Relaxed structures from a DFT study of Co at the coincidence interface of Mo(110) with β-Si3N4(0001)

They can include metastable forms and reference structures, such as a clean host or a free molecule. Learned potentials proposed many of the starting structures, and made any amorphous part.

A slab (CoMo89N64Si48, net moment 2.2 μB), relaxed in r2SCAN with the first 43 atoms held:
202
Lattice="0 7.7175 0 -13.6428 0 0 0 0 36.51" pbc="T T F"
N -2.222 1.028 15.489
N -11.529 1.501 15.456
N -6.637 1.457 15.515
Si -1.19 2.458 15.539
N -9.056 4.964 15.523
N -4.761 5.199 15.489
N -13.46 5.405 15.544
Si -8.401 1.648 15.637
Si -4.013 3.615 15.604
N -2.261 3.849 15.639
Si -1.586 5.47 15.646
Si -10.848 7.625 15.613
Si -7.99 6.339 15.655
N -9.079 0.025 15.752
Si -12.052 2.371 16.849
Si -2.784 0.249 16.934
Si -5.623 1.343 16.92
N -0.108 2.521 16.851
Si -5.175 6.053 16.932
N -4.514 7.683 16.855
N -8.998 2.539 17.006
N -4.45 2.666 16.996
N -11.335 4.028 17.02
Si -9.538 4.213 17.011
Si -12.49 5.491 16.966
N -6.906 6.341 17.044
N -11.491 6.929 17.059
N -2.11 6.243 17.164
Mo -10.009 7.399 18.808
Mo -0.08 2.378 18.908
Mo -10.734 2.497 18.911
Mo -8.019 2.453 18.875
Mo -2.741 2.455 18.899
Mo -0.84 5.131 18.929
Mo -3.559 5.167 18.913
Mo -12.633 7.645 18.93
Mo -7.268 7.608 18.887
Mo -5.392 2.706 18.978
Mo -6.336 5.132 18.998
Mo -1.684 7.586 19.049
Mo -4.545 7.692 19.109
Mo -11.815 4.852 19.179
Mo -9.018 5.067 19.243
N -2.412 3.797 6.497
N -9.099 0.029 6.713
N -1.874 0.23 6.809
N -11.559 1.438 6.895
N -6.641 1.445 6.904
N -9.151 4.947 6.908
N -4.889 5.223 6.892
Si -10.787 0.059 7.145
Si -8.219 1.483 7.145
Si -3.954 3.922 7.079
N -0.086 5.213 7.13
Si -8.27 6.264 7.15
Si -1.349 6.433 7.174
Si -0.993 3.718 7.252
N -4.594 0.026 8.236
Si -5.61 1.453 8.237
Si -12.101 2.283 8.239
Si -5.301 6.111 8.23
Si -2.849 0.13 8.269
N -0.218 2.624 8.312
N -4.471 2.808 8.322
N -11.401 3.898 8.256
Si -9.633 4.082 8.263
N -11.387 6.699 8.35
N -8.933 2.447 8.364
Si -12.442 5.278 8.379
N -7.088 6.366 8.372
N -2.234 6.223 8.601
N -2.277 1.004 9.722
Si -1.247 2.401 9.744
N -2.271 3.824 9.748
N -9.125 0.025 9.761
N -11.676 1.431 9.753
N -6.597 1.494 9.769
Si -8.354 1.641 9.827
Si -4.068 3.679 9.781
N -9.122 4.884 9.785
N -4.857 5.258 9.765
N -13.419 5.354 9.848
Si -8.071 6.301 9.833
Si -10.896 7.575 9.832
Si -1.565 5.426 9.913
N -4.567 0.004 11.195
Si -2.807 0.184 11.187
Si -5.607 1.429 11.199
Si -12.132 2.286 11.191
N -0.252 2.418 11.191
N -4.537 2.831 11.228
N -11.397 3.889 11.229
Si -9.634 4.071 11.231
Si -5.298 6.115 11.199
N -8.873 2.476 11.257
Si -12.432 5.311 11.273
N -7.071 6.307 11.255
N -2.06 6.304 11.318
N -11.371 6.725 11.268
N -2.283 1.023 12.634
N -11.609 1.448 12.632
Si -1.236 2.44 12.641
N -4.817 5.254 12.648
N -9.09 0.032 12.725
N -6.601 1.466 12.653
Si -8.361 1.639 12.706
Si -4.037 3.67 12.676
N -2.274 3.861 12.685
N -9.107 4.912 12.673
N -13.427 5.346 12.71
Si -1.56 5.468 12.746
Si -8.046 6.323 12.715
Si -10.847 7.578 12.706
Si -12.103 2.324 14.05
N -4.565 0 14.108
Si -2.805 0.191 14.077
Si -5.609 1.426 14.087
N -0.224 2.45 14.062
N -8.862 2.483 14.148
N -4.523 2.81 14.117
N -11.38 3.932 14.144
Si -9.604 4.088 14.126
Si -12.423 5.352 14.132
Si -5.284 6.102 14.091
N -7.044 6.314 14.15
N -2.078 6.306 14.178
N -11.358 6.758 14.162
Mo -11.74 1.158 21.086
Mo -9.004 1.203 21.112
Mo -1.758 3.775 21.105
Mo -13.568 6.318 21.147
Mo -6.294 1.242 21.183
Mo -3.562 1.244 21.164
Mo -0.847 1.193 21.209
Mo -12.668 3.711 21.194
Mo -7.189 3.77 21.232
Mo -4.474 3.814 21.184
Mo -10.841 6.348 21.189
Mo -2.661 6.338 21.18
Mo -8.093 6.414 21.231
Mo -5.405 6.361 21.186
Mo -9.902 3.727 21.254
Mo -13.572 2.466 23.396
Mo -10.84 2.469 23.404
Mo -8.106 2.479 23.42
Mo -5.373 2.493 23.41
Mo -2.655 2.5 23.403
Mo -11.759 5.055 23.41
Mo -9.031 5.064 23.427
Mo -6.299 5.06 23.419
Mo -3.562 5.068 23.397
Mo -0.834 5.052 23.394
Mo -12.653 7.619 23.408
Mo -9.943 7.635 23.399
Mo -7.204 7.644 23.402
Mo -4.471 7.641 23.412
Mo -1.745 7.633 23.392
Mo -11.753 1.198 25.629
Mo -9.024 1.203 25.64
Mo -6.293 1.207 25.635
Mo -3.559 1.202 25.628
Mo -0.835 1.201 25.624
Mo -12.659 3.77 25.632
Mo -9.93 3.771 25.638
Mo -7.203 3.78 25.641
Mo -4.47 3.779 25.637
Mo -1.745 3.771 25.628
Mo -13.573 6.344 25.63
Mo -10.841 6.348 25.645
Mo -2.656 6.347 25.636
Mo -8.116 6.351 25.641
Mo -5.38 6.352 25.636
Mo -13.571 2.485 27.874
Mo -10.841 2.494 27.879
Mo -8.094 2.479 27.886
Mo -5.376 2.496 27.858
Mo -2.655 2.48 27.873
Mo -11.752 5.062 27.874
Mo -9.017 5.069 27.887
Mo -6.292 5.06 27.878
Mo -3.568 5.055 27.878
Mo -0.837 5.056 27.875
Mo -12.663 7.635 27.879
Mo -9.933 7.64 27.879
Mo -7.208 7.627 27.862
Mo -4.496 7.641 27.884
Mo -1.749 7.628 27.873
Co -6.288 1.2 29.91
Mo -11.75 1.206 30.006
Mo -9.03 1.226 29.991
Mo -3.558 1.18 29.994
Mo -0.844 1.2 30.006
Mo -12.655 3.768 30.004
Mo -9.922 3.78 29.998
Mo -7.214 3.783 29.989
Mo -4.499 3.752 29.986
Mo -1.751 3.767 29.991
Mo -5.366 6.339 29.991
Mo -2.671 6.344 29.993
Mo -13.575 6.352 30.001
Mo -10.834 6.356 29.998
Mo -8.086 6.369 29.987

A slab (CoMo90N64Si48, net moment 1 μB), relaxed in r2SCAN with the first 43 atoms held:
203
Lattice="0 7.7175 0 -13.6428 0 0 0 0 36.51" pbc="T T F"
N -2.222 1.028 15.489
N -11.529 1.501 15.456
N -6.637 1.457 15.515
Si -1.19 2.458 15.539
N -9.056 4.964 15.523
N -4.761 5.199 15.489
N -13.46 5.405 15.544
Si -8.401 1.648 15.637
Si -4.013 3.615 15.604
N -2.261 3.849 15.639
Si -1.586 5.47 15.646
Si -10.848 7.625 15.613
Si -7.99 6.339 15.655
N -9.079 0.025 15.752
Si -12.052 2.371 16.849
Si -2.784 0.249 16.934
Si -5.623 1.343 16.92
N -0.108 2.521 16.851
Si -5.175 6.053 16.932
N -4.514 7.683 16.855
N -8.998 2.539 17.006
N -4.45 2.666 16.996
N -11.335 4.028 17.02
Si -9.538 4.213 17.011
Si -12.49 5.491 16.966
N -6.906 6.341 17.044
N -11.491 6.929 17.059
N -2.11 6.243 17.164
Mo -10.009 7.399 18.808
Mo -0.08 2.378 18.908
Mo -10.734 2.497 18.911
Mo -8.019 2.453 18.875
Mo -2.741 2.455 18.899
Mo -0.84 5.131 18.929
Mo -3.559 5.167 18.913
Mo -12.633 7.645 18.93
Mo -7.268 7.608 18.887
Mo -5.392 2.706 18.978
Mo -6.336 5.132 18.998
Mo -1.684 7.586 19.049
Mo -4.545 7.692 19.109
Mo -11.815 4.852 19.179
Mo -9.018 5.067 19.243
N -2.448 3.623 6.489
N -9.197 0.039 6.738
N -1.914 0.336 6.801
Co -0.136 0.918 6.805
N -11.879 1.283 6.94
N -6.703 1.44 6.921
N -9.149 4.931 6.916
N -4.855 5.224 6.887
Si -11.026 7.53 6.853
Si -3.969 3.889 7.06
Si -8.287 1.437 7.165
N -0.096 5.169 7.175
Si -8.344 6.301 7.152
Si -1.097 3.766 7.343
Si -1.073 6.623 7.272
N -4.617 0.027 8.218
Si -5.659 1.453 8.235
Si -5.331 6.107 8.207
Si -2.893 0.163 8.287
Si -12.077 2.276 8.293
N -0.247 2.576 8.3
N -4.519 2.807 8.324
N -11.393 3.866 8.261
Si -9.622 4.076 8.27
N -8.991 2.421 8.376
Si -12.424 5.25 8.396
N -7.11 6.364 8.353
N -11.403 6.656 8.372
N -2.128 6.324 8.571
N -2.316 1.038 9.737
N -2.268 3.858 9.675
N -9.123 0.005 9.775
N -11.659 1.417 9.768
N -6.617 1.493 9.776
Si -8.381 1.622 9.832
Si -1.262 2.408 9.763
Si -4.095 3.69 9.76
N -9.114 4.871 9.792
N -4.855 5.278 9.752
Si -8.071 6.294 9.828
Si -10.893 7.54 9.791
N -13.42 5.313 9.864
Si -1.549 5.459 9.899
N -4.575 0.013 11.193
Si -2.822 0.195 11.198
Si -5.618 1.439 11.195
Si -12.123 2.277 11.198
N -0.255 2.415 11.192
N -4.538 2.843 11.217
N -11.396 3.881 11.234
Si -9.631 4.064 11.235
Si -5.304 6.122 11.195
N -8.883 2.467 11.264
Si -12.425 5.307 11.28
N -7.07 6.301 11.254
N -2.061 6.315 11.308
N -11.371 6.72 11.264
N -2.287 1.027 12.64
N -11.614 1.442 12.638
Si -1.236 2.442 12.645
N -4.813 5.261 12.643
N -9.089 0.027 12.731
N -6.601 1.473 12.654
Si -8.365 1.635 12.709
Si -4.04 3.676 12.669
N -2.274 3.864 12.664
N -9.105 4.908 12.675
N -13.428 5.346 12.714
Si -1.557 5.473 12.74
Si -8.046 6.32 12.713
Si -10.847 7.57 12.699
N -4.565 0.002 14.109
Si -2.807 0.19 14.081
Si -5.609 1.429 14.086
Si -12.102 2.323 14.051
N -0.225 2.452 14.063
N -4.521 2.814 14.112
N -11.381 3.932 14.145
Si -9.604 4.087 14.127
Si -12.422 5.353 14.134
Si -5.285 6.103 14.09
N -8.864 2.482 14.15
N -7.043 6.313 14.15
N -2.079 6.305 14.175
N -11.357 6.757 14.163
Mo -11.741 1.158 21.086
Mo -9.004 1.203 21.11
Mo -1.758 3.777 21.105
Mo -13.568 6.318 21.148
Mo -6.294 1.242 21.184
Mo -3.562 1.246 21.162
Mo -0.847 1.194 21.208
Mo -12.668 3.71 21.194
Mo -7.189 3.771 21.232
Mo -4.474 3.814 21.184
Mo -10.84 6.348 21.19
Mo -2.661 6.339 21.179
Mo -8.093 6.414 21.231
Mo -5.403 6.361 21.187
Mo -9.902 3.726 21.252
Mo -13.572 2.466 23.394
Mo -10.839 2.47 23.404
Mo -8.105 2.481 23.422
Mo -5.371 2.494 23.407
Mo -2.655 2.499 23.402
Mo -11.758 5.056 23.41
Mo -9.028 5.065 23.431
Mo -6.298 5.06 23.419
Mo -3.563 5.068 23.401
Mo -0.834 5.052 23.394
Mo -12.654 7.62 23.406
Mo -9.942 7.638 23.399
Mo -7.204 7.644 23.4
Mo -4.472 7.641 23.413
Mo -1.746 7.633 23.392
Mo -11.752 1.198 25.629
Mo -9.021 1.202 25.642
Mo -6.292 1.207 25.641
Mo -3.56 1.205 25.629
Mo -0.834 1.203 25.624
Mo -12.659 3.771 25.632
Mo -9.933 3.772 25.634
Mo -7.2 3.777 25.643
Mo -4.471 3.779 25.641
Mo -1.743 3.774 25.627
Mo -13.572 6.346 25.63
Mo -10.841 6.348 25.643
Mo -2.651 6.348 25.633
Mo -8.114 6.352 25.645
Mo -5.381 6.356 25.639
Mo -13.569 2.488 27.871
Mo -10.842 2.491 27.879
Mo -8.114 2.49 27.88
Mo -5.379 2.488 27.878
Mo -2.651 2.488 27.873
Mo -11.752 5.06 27.874
Mo -9.021 5.065 27.883
Mo -6.292 5.061 27.88
Mo -3.562 5.061 27.875
Mo -0.834 5.061 27.875
Mo -12.661 7.635 27.875
Mo -9.935 7.634 27.878
Mo -7.202 7.637 27.881
Mo -4.473 7.633 27.877
Mo -1.746 7.633 27.874
Mo -11.754 1.204 30.003
Mo -9.023 1.206 30.006
Mo -6.291 1.202 30.003
Mo -3.56 1.205 30.005
Mo -0.835 1.205 30.003
Mo -12.658 3.777 30.005
Mo -9.935 3.775 30.005
Mo -7.2 3.777 30.004
Mo -4.468 3.777 30.003
Mo -1.74 3.777 29.999
Mo -13.57 6.348 30.002
Mo -8.115 6.347 30.005
Mo -5.381 6.349 30.004
Mo -10.842 6.351 30.007
Mo -2.653 6.351 30.001

A slab (CoMo90N64Si48, net moment 1.7 μB), relaxed in r2SCAN with the first 43 atoms held:
203
Lattice="0 7.7175 0 -13.6428 0 0 0 0 36.51" pbc="T T F"
N -2.222 1.028 15.489
N -11.529 1.501 15.456
N -6.637 1.457 15.515
Si -1.19 2.458 15.539
N -9.056 4.964 15.523
N -4.761 5.199 15.489
N -13.46 5.405 15.544
Si -8.401 1.648 15.637
Si -4.013 3.615 15.604
N -2.261 3.849 15.639
Si -1.586 5.47 15.646
Si -10.848 7.625 15.613
Si -7.99 6.339 15.655
N -9.079 0.025 15.752
Si -12.052 2.371 16.849
Si -2.784 0.249 16.934
Si -5.623 1.343 16.92
N -0.108 2.521 16.851
Si -5.175 6.053 16.932
N -4.514 7.683 16.855
N -8.998 2.539 17.006
N -4.45 2.666 16.996
N -11.335 4.028 17.02
Si -9.538 4.213 17.011
Si -12.49 5.491 16.966
N -6.906 6.341 17.044
N -11.491 6.929 17.059
N -2.11 6.243 17.164
Mo -10.009 7.399 18.808
Mo -0.08 2.378 18.908
Mo -10.734 2.497 18.911
Mo -8.019 2.453 18.875
Mo -2.741 2.455 18.899
Mo -0.84 5.131 18.929
Mo -3.559 5.167 18.913
Mo -12.633 7.645 18.93
Mo -7.268 7.608 18.887
Mo -5.392 2.706 18.978
Mo -6.336 5.132 18.998
Mo -1.684 7.586 19.049
Mo -4.545 7.692 19.109
Mo -11.815 4.852 19.179
Mo -9.018 5.067 19.243
N -2.41 3.797 6.497
N -9.098 0.029 6.713
N -1.874 0.229 6.808
N -11.558 1.438 6.895
N -6.64 1.446 6.903
N -9.15 4.947 6.907
N -4.888 5.223 6.893
Si -10.786 0.059 7.145
Si -8.218 1.484 7.145
Si -3.953 3.922 7.079
N -0.085 5.214 7.13
Si -8.269 6.264 7.15
Si -1.349 6.431 7.173
Si -0.992 3.718 7.252
N -4.593 0.026 8.236
Si -5.609 1.453 8.236
Si -12.1 2.283 8.24
Si -5.3 6.112 8.23
Si -2.848 0.13 8.269
N -0.217 2.624 8.312
N -4.47 2.808 8.322
N -11.4 3.899 8.256
Si -9.632 4.082 8.262
N -11.386 6.699 8.35
N -8.932 2.447 8.364
Si -12.441 5.278 8.379
N -7.088 6.367 8.372
N -2.233 6.223 8.601
N -2.277 1.004 9.722
Si -1.247 2.401 9.744
N -2.271 3.824 9.748
N -9.125 0.025 9.761
N -11.676 1.431 9.753
N -6.596 1.494 9.769
Si -8.353 1.641 9.827
Si -4.068 3.679 9.781
N -9.121 4.884 9.785
N -4.857 5.258 9.765
N -13.419 5.354 9.848
Si -8.071 6.301 9.833
Si -10.896 7.575 9.832
Si -1.565 5.426 9.913
N -4.567 0.004 11.195
Si -2.807 0.184 11.187
Si -5.607 1.429 11.199
Si -12.131 2.286 11.191
N -0.251 2.418 11.191
N -4.537 2.831 11.228
N -11.397 3.889 11.229
Si -9.633 4.071 11.231
Si -5.298 6.115 11.199
N -8.873 2.477 11.257
Si -12.431 5.311 11.273
N -7.071 6.308 11.256
N -2.059 6.304 11.318
N -11.371 6.725 11.268
N -2.283 1.023 12.634
N -11.609 1.448 12.632
Si -1.235 2.44 12.641
N -4.817 5.254 12.648
N -9.089 0.032 12.725
N -6.601 1.466 12.653
Si -8.361 1.639 12.706
Si -4.037 3.67 12.676
N -2.274 3.861 12.685
N -9.107 4.912 12.673
N -13.426 5.346 12.71
Si -1.559 5.468 12.746
Si -8.046 6.323 12.715
Si -10.847 7.578 12.707
Si -12.103 2.324 14.05
N -4.564 0 14.109
Si -2.804 0.191 14.077
Si -5.608 1.426 14.087
N -0.224 2.45 14.062
N -8.862 2.483 14.147
N -4.523 2.81 14.117
N -11.38 3.932 14.144
Si -9.604 4.088 14.126
Si -12.423 5.352 14.132
Si -5.284 6.102 14.091
N -7.044 6.315 14.151
N -2.078 6.306 14.178
N -11.358 6.758 14.162
Mo -11.742 1.158 21.085
Mo -9.005 1.202 21.111
Mo -1.758 3.776 21.105
Mo -13.568 6.318 21.148
Mo -6.294 1.242 21.185
Mo -3.563 1.245 21.162
Mo -0.847 1.193 21.208
Mo -12.668 3.711 21.193
Mo -7.189 3.77 21.233
Mo -4.474 3.814 21.185
Mo -10.841 6.347 21.19
Mo -2.661 6.339 21.178
Mo -8.093 6.414 21.231
Mo -5.404 6.361 21.187
Mo -9.901 3.726 21.253
Mo -13.573 2.465 23.394
Mo -10.839 2.47 23.406
Mo -8.104 2.481 23.423
Mo -5.374 2.492 23.409
Mo -2.656 2.498 23.404
Mo -11.758 5.056 23.41
Mo -9.028 5.066 23.432
Mo -6.299 5.059 23.421
Mo -3.566 5.065 23.399
Mo -0.836 5.05 23.395
Mo -12.653 7.62 23.407
Mo -9.941 7.64 23.397
Mo -7.204 7.643 23.401
Mo -4.473 7.639 23.414
Mo -1.748 7.632 23.392
Mo -11.754 1.198 25.631
Mo -9.023 1.202 25.643
Mo -6.293 1.206 25.643
Mo -3.564 1.206 25.627
Mo -0.837 1.2 25.622
Mo -12.659 3.771 25.629
Mo -9.931 3.769 25.631
Mo -7.201 3.775 25.646
Mo -4.472 3.777 25.643
Mo -1.744 3.771 25.628
Mo -13.573 6.344 25.622
Mo -10.843 6.346 25.645
Mo -2.652 6.346 25.635
Mo -8.116 6.352 25.647
Mo -5.382 6.353 25.641
Mo -11.741 5.081 27.843
Mo -1.76 7.61 27.843
Mo -13.571 2.486 27.871
Mo -10.843 2.494 27.881
Mo -8.117 2.492 27.881
Mo -5.38 2.483 27.88
Mo -2.653 2.481 27.875
Mo -3.558 5.044 27.878
Mo -9.023 5.067 27.881
Mo -6.291 5.059 27.884
Mo -0.832 5.059 27.872
Mo -12.666 7.633 27.872
Mo -9.942 7.648 27.882
Mo -7.206 7.635 27.885
Mo -4.475 7.627 27.877
Mo -9.035 1.21 30.013
Mo -6.295 1.2 30.006
Mo -3.569 1.204 30.012
Mo -0.856 1.173 30.017
Mo -12.641 3.804 30.019
Mo -9.929 3.772 30.012
Mo -7.2 3.776 30.006
Mo -4.46 3.769 30.01
Mo -13.572 6.346 30.013
Mo -8.118 6.349 30.005
Mo -5.381 6.344 30.004
Mo -2.649 6.343 29.989
Mo -10.849 6.355 29.995
Mo -11.774 1.223 30.073
Mo -1.724 3.756 30.068
Co -13.573 2.489 31.782

A slab (CoMo90N64Si48, net moment 1.1 μB), relaxed in r2SCAN with the first 43 atoms held:
203
Lattice="0 7.7175 0 -13.6428 0 0 0 0 36.51" pbc="T T F"
N -2.222 1.028 15.489
N -11.529 1.501 15.456
N -6.637 1.457 15.515
Si -1.19 2.458 15.539
N -9.056 4.964 15.523
N -4.761 5.199 15.489
N -13.46 5.405 15.544
Si -8.401 1.648 15.637
Si -4.013 3.615 15.604
N -2.261 3.849 15.639
Si -1.586 5.47 15.646
Si -10.848 7.625 15.613
Si -7.99 6.339 15.655
N -9.079 0.025 15.752
Si -12.052 2.371 16.849
Si -2.784 0.249 16.934
Si -5.623 1.343 16.92
N -0.108 2.521 16.851
Si -5.175 6.053 16.932
N -4.514 7.683 16.855
N -8.998 2.539 17.006
N -4.45 2.666 16.996
N -11.335 4.028 17.02
Si -9.538 4.213 17.011
Si -12.49 5.491 16.966
N -6.906 6.341 17.044
N -11.491 6.929 17.059
N -2.11 6.243 17.164
Mo -10.009 7.399 18.808
Mo -0.08 2.378 18.908
Mo -10.734 2.497 18.911
Mo -8.019 2.453 18.875
Mo -2.741 2.455 18.899
Mo -0.84 5.131 18.929
Mo -3.559 5.167 18.913
Mo -12.633 7.645 18.93
Mo -7.268 7.608 18.887
Mo -5.392 2.706 18.978
Mo -6.336 5.132 18.998
Mo -1.684 7.586 19.049
Mo -4.545 7.692 19.109
Mo -11.815 4.852 19.179
Mo -9.018 5.067 19.243
Co -2.007 1.883 6.031
N -2.417 3.711 6.514
N -9.088 0.021 6.714
N -1.888 0.161 6.755
N -11.552 1.428 6.912
N -6.628 1.434 6.906
Si -0.767 3.525 6.933
N -9.121 4.931 6.902
N -4.844 5.245 6.897
Si -3.96 3.915 7.116
N -0.03 5.204 7.058
Si -1.289 6.367 7.146
Si -10.778 0.05 7.157
Si -8.207 1.472 7.152
Si -8.259 6.259 7.153
N -4.579 0.027 8.234
Si -5.297 6.111 8.242
Si -2.847 0.119 8.292
Si -5.614 1.451 8.254
Si -12.084 2.277 8.268
N -4.497 2.816 8.349
N -11.371 3.89 8.253
Si -9.613 4.076 8.262
N -8.917 2.439 8.366
N -0.165 2.668 8.361
Si -12.434 5.255 8.357
N -7.075 6.362 8.374
N -11.373 6.683 8.353
N -2.186 6.23 8.554
N -2.256 1.01 9.701
Si -1.228 2.441 9.726
N -9.115 0.014 9.76
N -11.652 1.42 9.769
N -6.594 1.48 9.777
Si -8.352 1.631 9.834
Si -4.064 3.683 9.805
N -2.292 3.831 9.773
N -9.105 4.876 9.785
N -13.414 5.348 9.828
N -4.843 5.27 9.77
Si -8.061 6.295 9.839
Si -10.887 7.561 9.837
Si -1.554 5.408 9.893
N -4.555 0.011 11.19
Si -2.792 0.19 11.182
Si -5.605 1.428 11.209
Si -12.131 2.281 11.196
N -0.251 2.423 11.194
N -4.546 2.834 11.24
N -11.393 3.885 11.223
Si -9.63 4.067 11.231
Si -5.289 6.122 11.207
N -8.87 2.472 11.258
Si -12.43 5.305 11.262
N -7.062 6.307 11.259
N -2.049 6.307 11.291
N -11.366 6.715 11.269
N -2.279 1.025 12.63
N -11.61 1.444 12.636
Si -1.232 2.445 12.64
N -9.089 0.028 12.723
N -6.601 1.46 12.657
Si -8.361 1.635 12.71
Si -4.034 3.672 12.684
N -2.274 3.864 12.688
N -9.103 4.909 12.671
N -13.426 5.346 12.701
N -4.809 5.259 12.65
Si -1.558 5.471 12.735
Si -8.044 6.321 12.717
Si -10.848 7.574 12.708
N -4.563 0.002 14.106
Si -2.802 0.192 14.076
Si -5.608 1.426 14.091
Si -12.104 2.323 14.051
N -8.863 2.483 14.147
N -0.224 2.451 14.063
N -4.524 2.81 14.118
N -11.38 3.932 14.14
Si -9.605 4.088 14.127
Si -12.425 5.351 14.13
Si -5.282 6.104 14.095
N -7.042 6.314 14.151
N -2.074 6.307 14.17
N -11.358 6.756 14.162
Mo -11.741 1.158 21.086
Mo -9.004 1.202 21.11
Mo -1.759 3.776 21.105
Mo -13.568 6.318 21.148
Mo -6.294 1.241 21.184
Mo -3.562 1.245 21.162
Mo -0.847 1.193 21.208
Mo -12.669 3.71 21.193
Mo -7.19 3.77 21.232
Mo -4.474 3.814 21.184
Mo -10.841 6.347 21.19
Mo -2.662 6.339 21.179
Mo -8.094 6.414 21.231
Mo -5.404 6.361 21.187
Mo -9.903 3.726 21.253
Mo -13.573 2.465 23.394
Mo -10.84 2.469 23.404
Mo -8.106 2.48 23.422
Mo -5.373 2.493 23.407
Mo -2.656 2.498 23.402
Mo -11.759 5.055 23.41
Mo -9.029 5.064 23.43
Mo -6.299 5.059 23.419
Mo -3.565 5.067 23.401
Mo -0.835 5.051 23.394
Mo -12.655 7.619 23.406
Mo -9.943 7.637 23.399
Mo -7.205 7.643 23.4
Mo -4.473 7.64 23.413
Mo -1.747 7.632 23.392
Mo -11.754 1.196 25.629
Mo -9.023 1.201 25.642
Mo -6.293 1.206 25.641
Mo -3.562 1.204 25.629
Mo -0.836 1.201 25.624
Mo -12.661 3.77 25.632
Mo -9.934 3.77 25.634
Mo -7.202 3.775 25.643
Mo -4.473 3.778 25.641
Mo -1.744 3.772 25.627
Mo -13.573 6.344 25.63
Mo -10.843 6.346 25.643
Mo -2.653 6.346 25.633
Mo -8.115 6.351 25.645
Mo -5.383 6.354 25.639
Mo -13.571 2.486 27.871
Mo -10.844 2.489 27.879
Mo -8.116 2.488 27.879
Mo -5.381 2.486 27.878
Mo -2.653 2.486 27.873
Mo -11.754 5.058 27.873
Mo -9.023 5.063 27.882
Mo -6.294 5.06 27.88
Mo -3.564 5.059 27.875
Mo -0.836 5.059 27.875
Mo -12.663 7.633 27.875
Mo -9.937 7.632 27.878
Mo -7.204 7.635 27.881
Mo -4.475 7.631 27.877
Mo -1.748 7.632 27.874
Mo -11.757 1.202 30.003
Mo -9.026 1.204 30.006
Mo -6.294 1.2 30.003
Mo -3.562 1.203 30.005
Mo -0.837 1.203 30.003
Mo -12.661 3.775 30.005
Mo -9.937 3.773 30.005
Mo -7.202 3.775 30.004
Mo -4.47 3.775 30.003
Mo -1.743 3.775 29.999
Mo -13.573 6.346 30.002
Mo -10.844 6.349 30.007
Mo -8.117 6.345 30.005
Mo -5.384 6.347 30.004
Mo -2.655 6.348 30.001
